Relaxed point defects in Mo3Si (Pm-3n)

Each is one defect in a periodic cell, named by the atoms that it adds and removes. Nearby atoms may have rearranged, and its site needn't be the most stable one. Unless it was free, the lattice is the bulk crystal's, which may come from another functional.

One Mo vacancy (Mo47Si16), relaxed in r2SCAN:
63
Lattice="9.7695 0 0 0 9.7695 0 0 0 9.7695" pbc="T T T"
Si 4.893 0 0.039
Mo 2.457 1.217 0.003
Mo 2.44 3.667 0.003
Mo 7.328 3.663 0.004
Si 0.004 4.885 0.002
Mo 2.44 6.103 0.003
Mo 7.328 6.106 0.004
Mo 2.457 8.552 0.003
Si 0.038 0 0.053
Mo 4.874 2.445 1.219
Mo 9.755 2.439 1.225
Mo 4.874 7.324 1.219
Mo 9.755 7.33 1.225
Mo 3.519 0 2.442
Mo 6.106 0 2.442
Mo 8.693 0 2.442
Si 2.404 2.389 2.442
Si 7.319 2.403 2.442
Mo 1.213 4.885 2.442
Mo 3.661 4.885 2.442
Mo 6.099 4.885 2.442
Mo 8.546 4.885 2.442
Si 2.404 7.38 2.442
Si 7.319 7.366 2.442
Mo 4.874 2.445 3.666
Mo 9.755 2.439 3.66
Mo 4.874 7.324 3.666
Mo 9.755 7.33 3.66
Si 0.038 0 4.832
Si 4.893 0 4.846
Mo 2.457 1.217 4.881
Mo 7.338 1.223 4.887
Mo 2.44 3.667 4.882
Mo 7.328 3.663 4.88
Si 0.004 4.885 4.883
Si 4.885 4.885 4.886
Mo 2.44 6.103 4.882
Mo 7.328 6.106 4.88
Mo 7.338 8.546 4.887
Mo 2.457 8.552 4.881
Mo 0.002 2.439 6.109
Mo 4.884 2.438 6.106
Mo 0.002 7.33 6.109
Mo 4.884 7.331 6.106
Mo 1.23 0 7.327
Mo 3.666 0 7.327
Mo 6.113 0 7.327
Mo 8.551 0 7.327
Si 2.438 2.441 7.327
Si 7.327 2.444 7.327
Mo 1.221 4.885 7.327
Mo 3.663 4.885 7.327
Mo 6.106 4.885 7.327
Mo 8.549 4.885 7.327
Si 2.438 7.329 7.327
Si 7.327 7.325 7.327
Mo 0.002 2.439 8.545
Mo 4.884 2.438 8.549
Mo 0.002 7.33 8.545
Mo 4.884 7.331 8.549
Mo 7.338 1.223 9.767
Si 4.885 4.885 9.768
Mo 7.338 8.546 9.767

One Si vacancy (Mo48Si15), relaxed in r2SCAN:
63
Lattice="9.7695 0 0 0 9.7695 0 0 0 9.7695" pbc="T T T"
Si 4.885 0 0
Mo 2.415 1.212 0
Mo 7.354 1.212 0
Mo 2.439 3.656 0
Mo 7.331 3.656 0
Si 0 4.885 0
Si 4.885 4.885 0
Mo 2.439 6.113 0
Mo 7.331 6.113 0
Mo 2.415 8.557 0
Mo 7.354 8.557 0
Mo 0 2.415 1.212
Mo 4.885 2.441 1.221
Mo 4.885 7.328 1.221
Mo 0 7.354 1.212
Mo 1.212 0 2.415
Mo 3.656 0 2.439
Mo 6.113 0 2.439
Mo 8.557 0 2.415
Si 2.441 2.441 2.441
Si 7.328 2.441 2.441
Mo 1.221 4.885 2.441
Mo 3.663 4.885 2.441
Mo 6.106 4.885 2.441
Mo 8.548 4.885 2.441
Si 2.441 7.328 2.441
Si 7.328 7.328 2.441
Mo 0 2.439 3.656
Mo 4.885 2.441 3.663
Mo 0 7.331 3.656
Mo 4.885 7.329 3.663
Si 0 0 4.885
Si 4.885 0 4.885
Mo 2.441 1.221 4.885
Mo 7.328 1.221 4.885
Mo 2.441 3.663 4.885
Mo 7.329 3.663 4.885
Si 0 4.885 4.885
Si 4.885 4.885 4.885
Mo 2.441 6.106 4.885
Mo 7.329 6.106 4.885
Mo 2.441 8.548 4.885
Mo 7.328 8.548 4.885
Mo 0 2.439 6.113
Mo 4.885 2.441 6.106
Mo 0 7.331 6.113
Mo 4.885 7.329 6.106
Mo 3.656 0 7.331
Mo 6.113 0 7.331
Si 2.441 2.441 7.328
Si 7.328 2.441 7.328
Mo 1.221 4.885 7.328
Mo 3.663 4.885 7.329
Mo 6.106 4.885 7.329
Mo 8.548 4.885 7.328
Si 2.441 7.328 7.328
Si 7.328 7.328 7.328
Mo 1.212 0 7.354
Mo 8.557 0 7.354
Mo 4.885 2.441 8.548
Mo 4.885 7.328 8.548
Mo 0 2.415 8.557
Mo 0 7.354 8.557
